Relaxed structures: Pm-3m PrCd(110) on Pnma SrY2O4(101)

5 cells of PrCd(110) on 2 of SrY2O4(101), with [1-1-1] along [010]; the film is strained by +4.5% and −3.3% in the plane and +0.7% along its normal. The learned potential PET-MAD placed the film on the substrate, for up to three pairs of terminations. DFT then relaxed up to 6 Å on each side of the interface, with the rest of the substrate held and the rest of the film rigid, and the same atoms of each slab alone.

The interface (25 Cd, 96 O, 25 Pr, 24 Sr and 48 Y atoms), relaxed in r2SCAN+rVV10:
218
Lattice="-6.8076 0 0 -3.4038 -15.5546 0 0 0 50.4" pbc="T T F"
O -9.356 -11.751 7.151
O -5.952 -11.751 7.151
O -5.933 -8.124 7.39
O -2.529 -8.124 7.39
Y -7.656 -13.15 7.614
Y -4.252 -13.15 7.614
Sr -7.643 -9.848 7.678
Sr -4.239 -9.848 7.678
O -9.359 -14.527 8.334
O -5.955 -14.527 8.334
Y -5.964 -6.753 8.851
Y -2.561 -6.753 8.851
O -5.955 -4.497 9.095
O -2.551 -4.497 9.095
O -7.658 -12.502 9.658
O -4.254 -12.502 9.658
Y -4.253 -3.201 9.673
Y -0.85 -3.201 9.673
O -5.959 -9.624 10
O -2.555 -9.624 10
Sr -7.66 -15.137 10.082
Sr -4.257 -15.137 10.082
O -7.665 -6.838 10.243
O -4.261 -6.838 10.243
O -5.955 -1.73 10.187
O -2.552 -1.73 10.187
Y -9.36 -11.843 10.802
Y -5.956 -11.843 10.802
Y -7.66 -8.899 11.328
Y -4.256 -8.899 11.328
O -4.255 -3.639 11.81
O -0.851 -3.639 11.81
Sr -5.957 -5.608 11.894
Sr -2.554 -5.608 11.894
O -9.361 -13.813 11.959
O -5.957 -13.813 11.959
O -7.66 -10.966 12.227
O -4.256 -10.966 12.227
Y -5.957 -2.052 12.481
Y -2.553 -2.052 12.481
O -5.958 -8.229 12.609
O -2.554 -8.229 12.609
O -4.255 -0.748 12.829
O -0.851 -0.748 12.829
Y -7.659 -14.144 13.438
Y -4.255 -14.144 13.438
O -7.659 -6.073 13.721
O -4.255 -6.073 13.721
Sr -5.957 -10.635 14.106
Sr -2.553 -10.635 14.106
Y -5.957 -7.37 14.627
Y -2.553 -7.37 14.627
O -5.957 -2.888 14.614
O -2.553 -2.888 14.614
O -9.361 -14.819 14.869
O -5.957 -14.819 14.869
O -7.659 -12.441 14.91
O -4.255 -12.441 14.91
O -7.659 -8.816 15.165
O -4.255 -8.816 15.165
Y -7.659 -4.335 15.152
Y -4.255 -4.335 15.152
Sr -4.255 -1.069 15.674
Sr -0.851 -1.069 15.674
O -5.957 -5.632 16.058
O -2.553 -5.632 16.058
Y -9.361 -13.116 16.342
Y -5.957 -13.116 16.342
O -5.957 -10.957 16.95
O -2.553 -10.957 16.95
O -4.255 -3.372 17.177
O -0.851 -3.372 17.177
Y -7.659 -9.593 17.285
Y -4.255 -9.593 17.285
O -5.957 -0.669 17.603
O -2.553 -0.669 17.603
O -7.659 -13.402 17.858
O -4.255 -13.402 17.858
O -5.957 -8.091 17.903
O -2.553 -8.091 17.903
Sr -7.659 -6.121 17.973
Sr -4.255 -6.121 17.973
Y -5.957 -2.812 18.465
Y -2.553 -2.812 18.465
Y -7.659 -15.361 18.98
Y -4.255 -15.361 18.98
Sr -9.361 -12.052 19.472
Sr -5.957 -12.052 19.472
O -7.659 -10.082 19.543
O -4.255 -10.082 19.543
O -5.957 -4.771 19.588
O -2.553 -4.771 19.588
O -4.255 -1.95 19.842
O -0.851 -1.95 19.842
Y -5.957 -8.58 20.161
Y -2.553 -8.58 20.161
O -9.361 -14.801 20.268
O -5.957 -14.801 20.268
O -7.659 -7.216 20.496
O -4.255 -7.216 20.496
Y -7.659 -5.057 21.104
Y -4.255 -5.057 21.104
O -7.659 -12.541 21.387
O -4.255 -12.541 21.387
Sr -5.957 -1.549 21.772
Sr -2.553 -1.549 21.772
Y -9.361 -13.838 22.294
Y -5.957 -13.838 22.294
O -5.957 -9.357 22.28
O -2.553 -9.357 22.28
O -5.957 -5.732 22.535
O -2.553 -5.732 22.535
O -4.255 -3.354 22.577
O -0.851 -3.354 22.577
O -7.659 -15.285 22.832
O -4.255 -15.285 22.832
Y -7.659 -10.803 22.818
Y -4.255 -10.803 22.818
Sr -7.659 -7.538 23.34
Sr -4.255 -7.538 23.34
O -9.361 -12.1 23.725
O -5.957 -12.1 23.725
Y -5.957 -4.029 24.008
Y -2.553 -4.029 24.008
O -5.961 -1.866 24.625
O -2.538 -1.863 24.629
O -7.649 -9.945 24.891
O -4.259 -9.94 24.887
Y -4.248 -0.518 24.953
Y -0.845 -0.506 24.965
O -5.948 -7.192 25.232
O -2.552 -7.201 25.229
O -7.666 -4.326 25.494
O -4.243 -4.321 25.483
O -9.352 -14.551 25.595
O -5.954 -14.561 25.59
Sr -7.66 -12.608 25.623
Sr -4.247 -12.597 25.629
Y -2.552 -9.311 26.128
Y -5.95 -9.279 26.168
Y -7.645 -6.299 26.601
Y -4.251 -6.276 26.608
Sr -5.923 -2.952 27.168
Sr -2.54 -2.946 27.175
O -4.254 -0.958 27.169
O -0.831 -0.947 27.268
O -2.563 -11.222 27.434
O -7.645 -8.431 27.445
O -4.263 -8.403 27.462
O -5.946 -11.13 27.555
O -5.96 -5.538 27.736
Y -9.348 -14.996 27.834
Y -5.957 -15.022 27.838
O -2.531 -5.702 27.829
O -4.261 -13.621 27.919
O -7.641 -13.63 27.987
Y -7.671 -11.593 28.841
Y -4.241 -11.625 28.872
O -4.197 -3.644 28.957
O -0.843 -3.41 29.189
Sr -2.531 -8.109 29.271
Sr -5.991 -8.387 29.597
Y -5.949 -4.913 29.789
Y -2.515 -4.862 29.842
O -7.598 -6.399 30.089
O -7.875 -9.901 30.178
O -4.024 -9.904 30.238
Cd -4.153 -1.666 30.238
O -4.24 -6.409 30.346
Pr -0.805 -1.64 30.72
Cd -3.8 -13.678 31.644
Pr -7.493 -14.507 31.887
Pr -2.502 -10.459 31.916
Cd -5.985 -11.622 32.062
Cd -7.479 -6.621 32.449
Pr -4.078 -6.876 32.571
Cd -2.087 -3.732 32.742
Pr -5.399 -3.272 32.839
Pr -9.794 -15.154 34.706
Cd -7.941 -12.151 34.727
Pr -6.759 -8.954 34.827
Cd -6.281 -14.811 34.932
Pr -4.481 -11.961 34.986
Cd -3.339 -8.931 35.035
Cd -5.533 -5.619 35.117
Cd -7.383 -2.702 35.12
Pr -2.035 -5.737 35.198
Pr -3.762 -2.329 35.181
Pr -6.94 -13.394 37.759
Cd -3.536 -13.394 37.759
Pr -8.982 -10.283 37.759
Cd -5.579 -10.283 37.759
Cd -7.621 -7.172 37.759
Pr -4.217 -7.172 37.759
Pr -6.259 -4.061 37.759
Cd -2.856 -4.061 37.759
Cd -4.898 -0.95 37.759
Pr -1.494 -0.95 37.759
Pr -9.325 -14.953 40.508
Pr -4.559 -11.842 40.508
Pr -6.602 -8.731 40.508
Pr -1.837 -5.62 40.508
Pr -3.879 -2.51 40.508
Cd -5.918 -14.948 40.643
Cd -7.96 -11.837 40.643
Cd -3.195 -8.726 40.643
Cd -5.237 -5.615 40.643
Cd -7.279 -2.505 40.643
Cd -3.52 -13.384 43.254
Cd -5.562 -10.273 43.254
Cd -7.604 -7.162 43.254
Cd -2.839 -4.051 43.254
Cd -4.881 -0.94 43.254
Pr -6.928 -13.388 43.354
Pr -8.971 -10.277 43.354
Pr -4.205 -7.166 43.354
Pr -6.248 -4.055 43.354
Pr -1.482 -0.944 43.354

The strained slab of Pm-3m PrCd(110) alone (25 Cd and 25 Pr atoms), relaxed in r2SCAN+rVV10:
50
Lattice="-6.8076 0 0 -3.4038 -15.5546 0 0 0 25.6" pbc="T T F"
Pr -6.582 -13.496 7.397
Cd -3.168 -13.497 7.4
Pr -8.633 -10.39 7.4
Cd -5.218 -10.375 7.402
Cd -7.249 -7.276 7.401
Pr -3.856 -7.275 7.395
Pr -5.903 -4.167 7.399
Cd -2.49 -4.158 7.401
Pr -1.141 -1.055 7.397
Cd -4.533 -1.047 7.402
Cd -5.684 -15.13 10.043
Cd -7.722 -12.023 10.044
Cd -2.966 -8.904 10.045
Cd -4.997 -5.804 10.043
Cd -7.047 -2.685 10.043
Pr -9.066 -15.119 10.096
Pr -4.297 -12.006 10.094
Pr -6.348 -8.899 10.097
Pr -1.571 -5.784 10.094
Pr -3.622 -2.675 10.096
Pr -6.653 -13.542 12.794
Cd -3.249 -13.542 12.794
Pr -8.695 -10.432 12.794
Cd -5.291 -10.432 12.794
Cd -7.334 -7.321 12.794
Pr -3.93 -7.321 12.794
Pr -5.972 -4.21 12.794
Cd -2.568 -4.21 12.794
Cd -4.611 -1.099 12.794
Pr -1.207 -1.099 12.794
Pr -9.038 -15.102 15.543
Pr -4.272 -11.991 15.543
Pr -6.315 -8.88 15.543
Pr -1.549 -5.769 15.543
Pr -3.592 -2.658 15.543
Cd -5.631 -15.097 15.678
Cd -7.673 -11.986 15.678
Cd -2.908 -8.875 15.678
Cd -4.95 -5.764 15.678
Cd -6.992 -2.653 15.678
Cd -3.232 -13.532 18.289
Cd -5.275 -10.422 18.289
Cd -7.317 -7.311 18.289
Cd -2.552 -4.2 18.289
Cd -4.594 -1.089 18.289
Pr -6.641 -13.536 18.388
Pr -8.684 -10.425 18.388
Pr -3.918 -7.314 18.388
Pr -5.96 -4.204 18.388
Pr -1.195 -1.093 18.388
